Relaxed structures from a DFT study of Se on Te's site at the coherent twin boundary on (111) in ZnTe (F-43m)

They can include metastable forms and reference structures, such as a clean host or a free molecule. Learned potentials proposed many of the starting structures, and made any amorphous part.

A guest at one site (SeTe119Zn120), relaxed in r2SCAN:
240
Lattice="12.9704 -7.4884 0 0 14.9769 0 0 0 35.3345" pbc="T T T"
Zn 10.814 -3.747 -0.001
Zn 6.48 3.741 -0.001
Zn 2.162 11.238 -0.001
Te 10.82 -3.751 2.65
Te 6.488 -3.746 2.635
Te 0 0 2.643
Te 4.323 0 2.643
Te 8.65 -0.002 2.635
Te 2.162 3.744 2.643
Te 6.474 3.738 2.65
Te 10.806 3.743 2.635
Te 0 7.492 2.635
Te 4.323 7.492 2.635
Te 8.644 7.486 2.635
Te 2.162 11.246 2.65
Zn 8.65 -4.995 3.519
Zn 2.162 -1.233 3.545
Zn 6.488 -1.25 3.516
Zn 10.812 -1.249 3.519
Zn 0.013 2.488 3.546
Zn 4.31 2.488 3.545
Zn 8.644 2.494 3.519
Zn 2.162 6.243 3.516
Zn 6.482 6.239 3.519
Zn 10.806 6.239 3.516
Zn 0 9.988 3.519
Zn 4.324 9.988 3.519
Te 6.489 -1.25 6.161
Te 2.162 -1.225 6.201
Te 10.813 -1.249 6.166
Te 0.02 2.484 6.201
Te 4.303 2.484 6.201
Te 8.644 2.493 6.166
Te 12.969 2.5 6.166
Te 2.162 6.244 6.161
Te 6.481 6.24 6.166
Te 10.805 6.238 6.161
Te 4.325 9.988 6.166
Te 8.65 9.981 6.166
Zn 8.65 -2.498 7.049
Zn 8.644 4.99 7.048
Zn 2.162 8.74 7.048
Zn 4.326 -2.493 7.052
Zn 6.483 1.244 7.053
Zn 10.809 1.248 7.054
Zn 0.004 4.992 7.053
Zn 4.319 4.992 7.053
Zn 12.968 4.996 7.053
Zn 6.485 8.736 7.054
Zn 10.811 8.733 7.053
Zn 2.162 1.248 7.192
Te 10.848 -6.244 9.706
Te 4.307 -2.461 9.706
Te 8.653 -2.5 9.705
Se 2.162 1.248 9.706
Te 6.446 1.245 9.706
Te 10.809 1.248 9.71
Te 0.022 4.96 9.706
Te 4.301 4.96 9.706
Te 8.641 4.989 9.705
Te 2.162 8.743 9.705
Te 6.485 8.736 9.71
Te 0.017 12.516 9.706
Zn 2.162 -1.116 10.542
Zn 0.114 2.43 10.542
Zn 4.209 2.43 10.542
Zn 8.669 -5.001 10.587
Zn 6.49 -1.251 10.588
Zn 10.827 -1.263 10.587
Zn 8.625 2.488 10.587
Zn 2.162 6.245 10.588
Zn 6.467 6.225 10.587
Zn 10.804 6.237 10.588
Zn 0.004 10.007 10.587
Zn 4.319 10.007 10.587
Te 10.815 -1.25 13.231
Te 2.162 -1.224 13.199
Te 6.486 -1.248 13.234
Te 0.021 2.484 13.199
Te 4.303 2.484 13.199
Te 8.643 2.492 13.231
Te 2.162 6.24 13.235
Te 6.48 6.238 13.231
Te 10.809 6.24 13.234
Te -0.001 9.99 13.231
Te 4.325 9.99 13.231
Te 8.652 9.98 13.231
Zn 10.825 -3.754 14.091
Zn 6.49 -3.744 14.114
Zn 0.004 0.002 14.114
Zn 4.32 0.002 14.114
Zn 8.649 -0.005 14.114
Zn 2.162 3.74 14.114
Zn 6.469 3.734 14.091
Zn 10.804 3.745 14.114
Zn 0.003 7.492 14.114
Zn 4.321 7.492 14.114
Zn 8.645 7.484 14.114
Zn 2.162 11.252 14.091
Te 10.817 -3.749 16.745
Te 6.478 3.739 16.745
Te 2.162 11.241 16.745
Te 6.488 -3.745 16.762
Te 0.001 0 16.76
Te 4.323 0 16.76
Te 8.649 -0.002 16.762
Te 2.162 3.743 16.76
Te 10.806 3.743 16.762
Te 0.001 7.491 16.762
Te 4.323 7.491 16.762
Te 8.645 7.487 16.762
Zn 10.809 -6.241 17.642
Zn 4.324 -2.496 17.642
Zn 8.655 -2.501 17.638
Zn 2.162 1.248 17.645
Zn 6.485 1.248 17.642
Zn 10.809 1.248 17.646
Zn 0 4.992 17.642
Zn 4.323 4.992 17.642
Zn 8.639 4.988 17.638
Zn 2.162 8.745 17.638
Zn 6.485 8.736 17.646
Zn 0 12.481 17.642
Te 10.809 -6.24 20.291
Te 4.324 -2.496 20.291
Te 8.65 -2.498 20.288
Te 2.162 1.248 20.293
Te 6.485 1.248 20.291
Te 10.809 1.248 20.294
Te 0 4.992 20.291
Te 4.324 4.992 20.291
Te 8.644 4.99 20.288
Te 2.162 8.74 20.288
Te 6.485 8.736 20.294
Te 0 12.48 20.291
Zn 8.648 -4.993 21.177
Zn 2.162 -1.249 21.176
Zn 6.487 -1.249 21.172
Zn 10.809 -1.249 21.177
Zn 0 2.496 21.176
Zn 4.324 2.496 21.176
Zn 8.646 2.496 21.177
Zn 2.162 6.242 21.172
Zn 6.485 6.24 21.177
Zn 10.807 6.239 21.172
Zn 0 9.985 21.177
Zn 4.323 9.985 21.177
Te 8.647 -4.993 23.825
Te 2.162 -1.248 23.824
Te 6.486 -1.249 23.822
Te 10.809 -1.249 23.825
Te 0 2.496 23.824
Te 4.324 2.496 23.824
Te 8.647 2.496 23.825
Te 2.162 6.241 23.822
Te 6.485 6.24 23.825
Te 10.808 6.24 23.822
Te 0 9.985 23.825
Te 4.323 9.985 23.825
Zn 6.485 -3.744 24.714
Zn 10.809 -3.745 24.714
Zn -0.001 -0.001 24.713
Zn 4.324 -0.001 24.713
Zn 8.647 -0.001 24.714
Zn 2.162 3.745 24.713
Zn 6.485 3.744 24.714
Zn 10.808 3.744 24.714
Zn 0 7.488 24.714
Zn 4.323 7.488 24.714
Zn 8.647 7.488 24.714
Zn 2.162 11.233 24.714
Te 6.486 -3.744 27.372
Te 10.809 -3.745 27.372
Te 0 0 27.372
Te 4.324 0 27.372
Te 8.647 0 27.372
Te 2.162 3.745 27.372
Te 6.485 3.744 27.372
Te 10.809 3.744 27.372
Te 0.001 7.488 27.372
Te 4.323 7.488 27.372
Te 8.647 7.488 27.372
Te 2.162 11.233 27.372
Zn 8.648 -4.993 28.261
Zn 2.162 -1.248 28.261
Zn 6.486 -1.248 28.263
Zn 10.809 -1.248 28.261
Zn 0.001 2.496 28.261
Zn 4.323 2.496 28.261
Zn 8.647 2.496 28.261
Zn 2.162 6.241 28.263
Zn 6.485 6.24 28.261
Zn 10.809 6.24 28.263
Zn 0 9.985 28.261
Zn 4.324 9.985 28.261
Te 8.648 -4.993 30.907
Te 2.162 -1.248 30.908
Te 6.486 -1.249 30.91
Te 10.81 -1.249 30.907
Te 0 2.496 30.908
Te 4.323 2.496 30.908
Te 8.646 2.496 30.907
Te 2.162 6.242 30.91
Te 6.484 6.24 30.907
Te 10.808 6.24 30.91
Te 0 9.985 30.907
Te 4.323 9.985 30.907
Zn 10.809 -6.241 31.793
Zn 4.323 -2.496 31.793
Zn 8.649 -2.497 31.794
Zn 2.162 1.248 31.792
Zn 6.485 1.248 31.793
Zn 10.809 1.248 31.789
Zn 0.001 4.992 31.793
Zn 4.323 4.992 31.793
Zn 8.645 4.991 31.794
Zn 2.162 8.739 31.794
Zn 6.485 8.736 31.789
Zn 0 12.481 31.793
Te 10.809 -6.241 34.442
Te 4.324 -2.495 34.442
Te 8.652 -2.499 34.443
Te 2.162 1.248 34.441
Te 6.485 1.247 34.442
Te 10.809 1.248 34.437
Te 0.001 4.992 34.442
Te 4.322 4.992 34.442
Te 8.642 4.989 34.443
Te 2.162 8.742 34.443
Te 6.485 8.736 34.437
Te 0 12.482 34.442
Zn 6.487 -3.745 35.322
Zn 0.001 0.001 35.328
Zn 4.322 0.001 35.328
Zn 8.648 -0.001 35.322
Zn 2.162 3.743 35.328
Zn 10.807 3.744 35.322
Zn 0.001 7.49 35.322
Zn 4.323 7.49 35.322
Zn 8.646 7.487 35.322

A guest at one site (SeTe119Zn120), relaxed in r2SCAN:
240
Lattice="12.9704 -7.4884 0 0 14.9769 0 0 0 35.3345" pbc="T T T"
Zn 4.324 0.015 0.014
Zn 2.175 3.736 0.014
Zn 6.472 3.736 0.014
Te 6.486 -3.743 2.636
Te 10.809 -3.746 2.636
Te 0.002 0.001 2.634
Te 8.645 0.001 2.634
Te 10.808 3.743 2.636
Te 0.001 7.488 2.636
Te 4.323 7.486 2.633
Te 8.645 7.488 2.636
Te 2.161 11.234 2.636
Te 4.323 0.026 2.669
Te 2.183 3.731 2.669
Te 6.463 3.732 2.669
Zn 8.647 -4.992 3.521
Zn 2.165 -1.248 3.517
Zn 6.481 -1.248 3.516
Zn 10.807 -1.247 3.511
Zn 0.002 2.499 3.517
Zn 8.645 2.499 3.517
Zn 2.16 6.237 3.516
Zn 6.487 6.237 3.517
Zn 10.81 6.241 3.511
Zn 0 9.985 3.521
Zn 4.323 9.983 3.511
Zn 4.323 2.496 3.66
Te 8.647 -4.992 6.167
Te 2.18 -1.214 6.16
Te 6.465 -1.214 6.16
Te 10.803 -1.245 6.157
Te 0.039 2.496 6.161
Se 4.323 2.496 6.165
Te 8.607 2.496 6.16
Te 2.181 6.207 6.16
Te 6.465 6.207 6.161
Te 10.813 6.243 6.157
Te 0 9.985 6.167
Te 4.323 9.979 6.157
Zn 10.83 -6.235 7.044
Zn 8.631 -2.48 7.044
Zn 12.968 -2.495 7.038
Zn 2.275 1.314 7.002
Zn 6.371 1.314 7.002
Zn 10.787 1.254 7.044
Zn 4.323 4.861 7.001
Zn 8.649 4.994 7.038
Zn 2.168 8.715 7.044
Zn 6.479 8.715 7.044
Zn 0.015 12.497 7.044
Zn 4.323 12.479 7.038
Te 10.814 -6.237 9.7
Te 8.642 -2.493 9.7
Te 12.966 -2.494 9.696
Te 2.182 1.26 9.671
Te 6.465 1.26 9.67
Te 10.803 1.251 9.7
Te 4.323 4.969 9.67
Te 8.651 4.995 9.696
Te 2.162 8.731 9.7
Te 6.485 8.731 9.7
Te 0.005 12.484 9.7
Te 4.323 12.476 9.695
Zn 8.647 -4.992 10.583
Zn 2.168 -1.236 10.572
Zn 6.478 -1.236 10.572
Zn 10.805 -1.246 10.586
Zn 0.013 2.496 10.572
Zn 4.323 2.496 10.608
Zn 8.633 2.496 10.572
Zn 2.168 6.229 10.572
Zn 6.478 6.229 10.572
Zn 10.812 6.242 10.586
Zn 0 9.985 10.583
Zn 4.323 9.981 10.586
Te 8.647 -4.992 13.229
Te 2.163 -1.243 13.222
Te 6.484 -1.243 13.222
Te 10.809 -1.248 13.231
Te 0.005 2.495 13.222
Te 4.324 2.496 13.245
Te 8.642 2.495 13.222
Te 2.166 6.237 13.222
Te 6.482 6.237 13.222
Te 10.809 6.241 13.231
Te 0 9.985 13.229
Te 4.324 9.985 13.231
Zn 6.486 -3.739 14.109
Zn 10.812 -3.746 14.109
Zn 0.001 0.001 14.112
Zn 4.324 -0.002 14.117
Zn 8.646 0.001 14.112
Zn 2.16 3.746 14.117
Zn 6.488 3.746 14.117
Zn 10.805 3.742 14.109
Zn 0.004 7.487 14.109
Zn 4.324 7.487 14.112
Zn 8.643 7.487 14.109
Zn 2.161 11.237 14.109
Te 6.485 -3.742 16.759
Te 10.81 -3.745 16.759
Te 0.001 0.001 16.761
Te 4.324 -0.001 16.765
Te 8.647 0 16.761
Te 2.161 3.745 16.765
Te 6.487 3.745 16.765
Te 10.808 3.744 16.759
Te 0.001 7.488 16.759
Te 4.324 7.488 16.761
Te 8.646 7.488 16.759
Te 2.162 11.234 16.759
Zn 10.808 -6.24 17.644
Zn 4.324 -2.497 17.647
Zn 8.648 -2.496 17.644
Zn 2.162 1.248 17.647
Zn 6.486 1.248 17.647
Zn 10.81 1.248 17.644
Zn -0.001 4.993 17.647
Zn 4.324 4.993 17.647
Zn 8.648 4.993 17.647
Zn 2.162 8.738 17.644
Zn 6.485 8.738 17.644
Zn -0.001 12.481 17.644
Te 10.809 -6.24 20.293
Te 4.324 -2.497 20.296
Te 8.647 -2.496 20.293
Te 2.162 1.248 20.296
Te 6.486 1.248 20.296
Te 10.809 1.248 20.293
Te 0 4.993 20.296
Te 4.324 4.993 20.296
Te 8.648 4.993 20.296
Te 2.162 8.737 20.293
Te 6.486 8.737 20.293
Te 0 12.481 20.293
Zn 8.647 -4.992 21.178
Zn 2.161 -1.248 21.179
Zn 6.486 -1.248 21.179
Zn 10.808 -1.247 21.179
Zn 0 2.496 21.179
Zn 4.324 2.496 21.18
Zn 8.648 2.496 21.179
Zn 2.162 6.241 21.179
Zn 6.486 6.241 21.179
Zn 10.81 6.241 21.179
Zn 0 9.985 21.178
Zn 4.324 9.984 21.179
Te 8.647 -4.992 23.827
Te 2.162 -1.248 23.827
Te 6.486 -1.248 23.827
Te 10.809 -1.248 23.827
Te 0 2.496 23.827
Te 4.324 2.496 23.828
Te 8.647 2.496 23.827
Te 2.162 6.241 23.827
Te 6.485 6.241 23.827
Te 10.809 6.241 23.827
Te 0 9.985 23.826
Te 4.324 9.984 23.827
Zn 6.485 -3.744 24.716
Zn 10.809 -3.744 24.716
Zn 0 0 24.719
Zn 4.324 0 24.717
Zn 8.647 0 24.719
Zn 2.162 3.744 24.717
Zn 6.486 3.744 24.717
Zn 10.809 3.744 24.716
Zn 0 7.488 24.716
Zn 4.324 7.489 24.719
Zn 8.647 7.488 24.716
Zn 2.162 11.233 24.716
Te 6.486 -3.743 27.375
Te 10.81 -3.745 27.375
Te -0.001 -0.001 27.377
Te 4.324 0 27.375
Te 8.649 -0.001 27.377
Te 2.162 3.744 27.375
Te 6.486 3.744 27.375
Te 10.808 3.744 27.375
Te 0.001 7.488 27.375
Te 4.324 7.49 27.377
Te 8.647 7.488 27.375
Te 2.162 11.234 27.375
Zn 8.647 -4.992 28.262
Zn 2.162 -1.248 28.265
Zn 6.486 -1.248 28.265
Zn 10.811 -1.249 28.266
Zn 0.001 2.496 28.265
Zn 4.324 2.496 28.263
Zn 8.647 2.496 28.265
Zn 2.162 6.24 28.265
Zn 6.486 6.24 28.265
Zn 10.807 6.239 28.266
Zn 0.001 9.985 28.262
Zn 4.324 9.987 28.265
Te 8.647 -4.992 30.907
Te 10.814 -1.251 30.913
Te 2.162 -1.247 30.912
Te 6.486 -1.247 30.912
Te 0.001 2.495 30.912
Te 4.324 2.496 30.91
Te 8.647 2.495 30.912
Te 2.163 6.24 30.912
Te 6.485 6.24 30.912
Te 10.804 6.237 30.913
Te 0 9.985 30.907
Te 4.324 9.99 30.913
Zn 4.324 -2.49 31.803
Zn 8.649 -2.496 31.792
Zn 2.163 1.249 31.796
Zn 6.485 1.249 31.796
Zn 10.81 1.247 31.792
Zn 0.005 4.989 31.803
Zn 4.324 4.991 31.796
Zn 8.642 4.989 31.803
Zn 2.163 8.738 31.792
Zn 6.485 8.738 31.792
Zn 10.808 8.735 31.792
Zn -0.001 12.481 31.792
Te 8.65 -2.497 34.439
Te 2.162 1.248 34.445
Te 6.485 1.248 34.445
Te 10.811 1.246 34.439
Te 4.324 4.991 34.445
Te 12.968 4.991 34.439
Te 2.163 8.739 34.439
Te 6.485 8.739 34.439
Te 10.807 8.735 34.439
Te 4.324 -2.483 34.454
Te 0.011 4.986 34.454
Te 8.636 4.986 34.454
Zn 6.486 -3.741 35.323
Zn 10.811 -3.746 35.323
Zn 8.649 -0.001 35.322
Zn 10.807 3.742 35.323
Zn 0.003 7.487 35.323
Zn 4.324 7.49 35.322
Zn 8.644 7.487 35.323
Zn 2.161 11.235 35.323
Zn -0.001 14.976 35.322

A guest at one site (SeTe119Zn120), relaxed in r2SCAN:
240
Lattice="12.9704 -7.4884 0 0 14.9769 0 0 0 35.3345" pbc="T T T"
Te 6.485 -3.741 2.637
Te 10.811 -3.746 2.637
Te -0.001 0 2.636
Te 4.323 0 2.636
Te 8.647 0 2.636
Te 2.161 3.744 2.636
Te 6.485 3.744 2.636
Te 10.806 3.742 2.637
Te 0.002 7.487 2.637
Te 4.323 7.489 2.636
Te 8.644 7.487 2.637
Te 2.161 11.236 2.637
Zn 8.647 -4.992 3.518
Zn 2.161 -1.245 3.525
Zn 6.485 -1.245 3.525
Zn 10.809 -1.249 3.518
Zn 0.002 2.494 3.525
Zn 4.323 2.496 3.517
Zn 8.644 2.494 3.525
Zn 2.165 6.239 3.525
Zn 6.482 6.239 3.525
Zn 10.807 6.24 3.518
Zn 0 9.984 3.518
Zn 4.323 9.986 3.518
Te 8.647 -4.992 6.165
Te 2.162 -1.241 6.174
Te 6.485 -1.241 6.174
Te 10.809 -1.249 6.165
Te 0.006 2.493 6.174
Te 4.323 2.496 6.166
Te 8.64 2.493 6.174
Te 2.168 6.236 6.174
Te 6.479 6.236 6.174
Te 10.807 6.24 6.165
Te 0 9.984 6.165
Te 4.323 9.986 6.165
Zn 10.809 -6.24 7.053
Zn 4.323 -2.495 7.055
Zn 8.646 -2.496 7.053
Zn 10.808 1.248 7.053
Zn 2.173 1.254 7.078
Zn 6.474 1.254 7.078
Zn 0.001 4.992 7.055
Zn 4.323 4.979 7.078
Zn 8.646 4.992 7.055
Zn 2.162 8.736 7.053
Zn 6.485 8.736 7.053
Zn 0 12.481 7.053
Te 10.81 -6.241 9.71
Te 4.324 -2.494 9.71
Te 8.647 -2.496 9.71
Te 10.808 1.248 9.71
Te 2.183 1.26 9.742
Te 6.464 1.26 9.742
Te 0.002 4.991 9.71
Te 4.324 4.967 9.742
Te 8.645 4.991 9.71
Te 2.162 8.735 9.71
Te 6.485 8.735 9.71
Te 0.001 12.481 9.71
Zn 8.647 -4.993 10.597
Zn 2.16 -1.245 10.596
Zn 6.488 -1.245 10.596
Zn 10.811 -1.25 10.593
Zn 0.002 2.492 10.596
Zn 8.646 2.492 10.596
Zn 2.166 6.24 10.596
Zn 6.482 6.24 10.596
Zn 10.807 6.239 10.593
Zn 0 9.984 10.597
Zn 4.324 9.986 10.593
Zn 4.324 2.496 10.733
Te 8.648 -4.993 13.242
Te 10.814 -1.251 13.238
Te 2.182 -1.215 13.238
Te 6.468 -1.215 13.238
Te 0.039 2.495 13.238
Se 4.324 2.496 13.236
Te 8.609 2.495 13.238
Te 2.183 6.207 13.238
Te 6.466 6.207 13.238
Te 10.805 6.237 13.238
Te 0.001 9.984 13.242
Te 4.325 9.99 13.238
Zn 10.83 -3.752 14.115
Zn 6.482 -3.723 14.115
Zn 8.65 -0.001 14.114
Zn 4.325 0.131 14.07
Zn 2.276 3.678 14.07
Zn 6.372 3.677 14.07
Zn 10.789 3.737 14.115
Zn 0.018 7.473 14.115
Zn 4.324 7.49 14.114
Zn 8.631 7.473 14.115
Zn 2.167 11.254 14.115
Zn -0.001 14.975 14.114
Te 4.325 0.024 16.729
Te 2.184 3.731 16.729
Te 6.465 3.731 16.729
Te 6.488 -3.739 16.762
Te 10.814 -3.749 16.762
Te 0.001 0 16.763
Te 8.648 0 16.763
Te 10.805 3.74 16.762
Te 0.007 7.486 16.762
Te 4.325 7.488 16.763
Te 8.642 7.486 16.761
Te 2.162 11.238 16.762
Zn 4.325 -2.477 17.621
Zn 8.653 -2.495 17.645
Zn 2.166 1.249 17.644
Zn 6.483 1.249 17.644
Zn 10.811 1.243 17.645
Zn 0.018 4.982 17.621
Zn 4.324 4.988 17.644
Zn 8.631 4.982 17.621
Zn 12.967 4.993 17.644
Zn 2.166 8.739 17.645
Zn 6.483 8.74 17.644
Zn 10.808 8.731 17.644
Te 4.324 -2.488 20.276
Te 8.65 -2.497 20.292
Te 2.163 1.248 20.29
Te 6.486 1.248 20.29
Te 10.811 1.246 20.292
Te 0.009 4.987 20.276
Te 4.324 4.991 20.29
Te 8.64 4.987 20.276
Te 12.969 4.991 20.292
Te 2.163 8.738 20.292
Te 6.485 8.738 20.292
Te 10.808 8.734 20.292
Zn 8.648 -4.993 21.176
Zn 10.817 -1.253 21.168
Zn 2.162 -1.249 21.172
Zn 6.486 -1.249 21.172
Zn 0.001 2.495 21.172
Zn 4.324 2.496 21.175
Zn 8.648 2.496 21.172
Zn 2.163 6.24 21.172
Zn 6.486 6.24 21.172
Zn 10.802 6.235 21.168
Zn 0.001 9.984 21.176
Zn 4.324 9.993 21.168
Te 8.648 -4.993 23.823
Te 10.812 -1.25 23.818
Te 2.163 -1.249 23.82
Te 6.486 -1.249 23.82
Te 0.001 2.496 23.82
Te 4.324 2.496 23.823
Te 8.648 2.496 23.82
Te 2.162 6.24 23.82
Te 6.486 6.24 23.82
Te 10.806 6.238 23.818
Te 0.001 9.984 23.824
Te 4.324 9.988 23.818
Zn 6.486 -3.744 24.711
Zn 10.81 -3.745 24.711
Zn 4.324 -0.001 24.711
Zn 8.649 -0.002 24.707
Zn 2.162 3.744 24.711
Zn 6.486 3.744 24.711
Zn 10.809 3.744 24.711
Zn 0.001 7.488 24.711
Zn 4.324 7.49 24.707
Zn 8.647 7.488 24.711
Zn 12.969 7.487 24.707
Zn 2.162 11.233 24.711
Te 6.485 -3.744 27.369
Te 10.809 -3.744 27.369
Te 0 -0.001 27.366
Te 4.324 0 27.369
Te 8.648 -0.001 27.366
Te 2.162 3.744 27.369
Te 6.486 3.744 27.369
Te 10.809 3.744 27.369
Te 0 7.488 27.369
Te 4.324 7.489 27.366
Te 8.647 7.488 27.369
Te 2.162 11.233 27.369
Zn 8.647 -4.993 28.258
Zn 2.161 -1.248 28.257
Zn 6.486 -1.248 28.257
Zn 10.809 -1.248 28.258
Zn 0 2.495 28.257
Zn 4.324 2.496 28.257
Zn 8.647 2.495 28.257
Zn 2.163 6.241 28.257
Zn 6.485 6.241 28.257
Zn 10.809 6.24 28.258
Zn 0 9.984 28.258
Zn 4.324 9.984 28.258
Te 8.647 -4.993 30.905
Te 2.161 -1.248 30.904
Te 6.485 -1.248 30.904
Te 10.808 -1.248 30.905
Te 0 2.495 30.904
Te 4.323 2.496 30.904
Te 8.647 2.495 30.904
Te 2.162 6.241 30.904
Te 6.485 6.241 30.904
Te 10.808 6.24 30.904
Te 0 9.984 30.905
Te 4.323 9.984 30.904
Zn 10.808 -6.241 31.789
Zn 4.323 -2.496 31.788
Zn 8.647 -2.496 31.789
Zn 2.162 1.248 31.789
Zn 6.485 1.248 31.789
Zn 10.809 1.248 31.789
Zn 0 4.992 31.788
Zn 4.323 4.992 31.789
Zn 8.646 4.992 31.788
Zn 2.162 8.737 31.789
Zn 6.485 8.737 31.789
Zn 0 12.48 31.789
Te 4.323 -2.496 34.437
Te 8.647 -2.497 34.438
Te 2.161 1.248 34.438
Te 6.485 1.248 34.438
Te 10.809 1.247 34.438
Te 0 4.992 34.437
Te 4.323 4.992 34.437
Te 8.646 4.992 34.437
Te 12.969 4.992 34.438
Te 2.162 8.737 34.438
Te 6.485 8.737 34.438
Te 10.807 8.736 34.438
Zn 6.485 -3.743 35.323
Zn 10.81 -3.745 35.323
Zn 0 0 35.322
Zn 4.323 0 35.322
Zn 8.647 0 35.322
Zn 2.161 3.744 35.322
Zn 6.485 3.744 35.322
Zn 10.807 3.743 35.323
Zn 0.001 7.488 35.323
Zn 4.323 7.488 35.322
Zn 8.645 7.488 35.323
Zn 2.161 11.234 35.323
